Relaxed point defects in Ag4Zn3Al2 (P-1)

Each is one defect in a periodic cell, named by the atoms that it adds and removes. Nearby atoms may have rearranged, and its site needn't be the most stable one. Unless it was free, the lattice is the bulk crystal's, which may come from another functional.

One interstitial Ne atom (Ag32Al16NeZn24), relaxed in r2SCAN with the lattice free:
73
Lattice="8.1409 0.0686 -6.807 -1.8047 8.5837 -6.7392 16.3018 17.3235 -13.5675" pbc="T T T"
Zn 20.217 21.573 -22.61
Ag 17.769 23.037 -22.613
Al 17.686 20.387 -22.527
Zn 14.545 17.369 -20.286
Ag 16.997 18.751 -20.331
Ag 21.989 18.806 -20.27
Ag 19.415 20.208 -20.346
Zn 16.961 21.662 -20.276
Ag 14.497 23.042 -20.223
Al 16.156 14.443 -18.052
Al 21.157 14.529 -18.127
Zn 21.082 17.429 -18.111
Al 13.728 18.782 -18.134
Al 18.65 18.815 -18.144
Zn 13.616 21.568 -18.069
Ag 13.657 15.996 -18.017
Ag 18.688 16.049 -17.984
Zn 16.103 17.416 -17.993
Ag 16.17 20.319 -17.995
Ag 10.085 13.726 -15.942
Ag 12.377 18.688 -15.858
Al 14.719 11.642 -15.791
Zn 17.122 13.064 -15.809
Ag 14.637 14.422 -15.825
Al 12.057 15.832 -15.774
Al 17.05 15.877 -15.775
Zn 9.967 17.814 -15.839
Ag 17.1 18.652 -15.835
Al 14.667 20.085 -15.751
Zn 12.435 12.852 -15.715
Zn 14.66 17.254 -15.744
Zn 11.367 8.79 -13.639
Ag 13.802 10.227 -13.56
Ag 11.217 11.634 -13.551
Ag 16.285 11.624 -13.588
Zn 8.809 13.021 -13.578
Zn 11.292 17.274 -13.563
Zn 6.325 8.675 -13.472
Ag 8.849 10.037 -13.471
Zn 13.833 13.047 -13.487
Ag 6.383 14.376 -13.535
Ag 11.325 14.467 -13.527
Ag 13.762 15.905 -13.522
Ag 8.767 15.865 -13.227
Ag 10.6 7.412 -11.537
Al 8.065 5.856 -11.279
Zn 8.01 8.667 -11.262
Zn 13.001 8.749 -11.348
Al 5.52 10.226 -11.311
Al 10.541 10.174 -11.315
Zn 5.523 13.011 -11.276
Zn 10.457 13.054 -11.299
Ag 5.505 7.344 -11.168
Ag 8.057 11.62 -11.239
Ag 12.931 11.645 -11.227
Ag 6.248 5.48 -9.066
Zn 6.241 8.964 -9.094
Ag 3.853 10.019 -9.079
Ag 8.988 9.96 -9.077
Zn 9.018 4.414 -9.042
Al 3.878 7.181 -9.023
Ne 10.49 7.169 -9.004
Al 8.045 7.284 -8.952
Zn 1.476 8.533 -8.967
Al 1.356 11.212 -8.932
Ag 5.678 7.304 -6.899
Ag 8.138 2.966 -6.798
Ag 3.277 5.712 -6.839
Ag 0.584 7.157 -6.758
Zn 5.654 4.289 -6.736
Al 4.922 5.898 -4.627
Zn 2.305 4.433 -4.545
Ag 4.788 3.102 -4.432
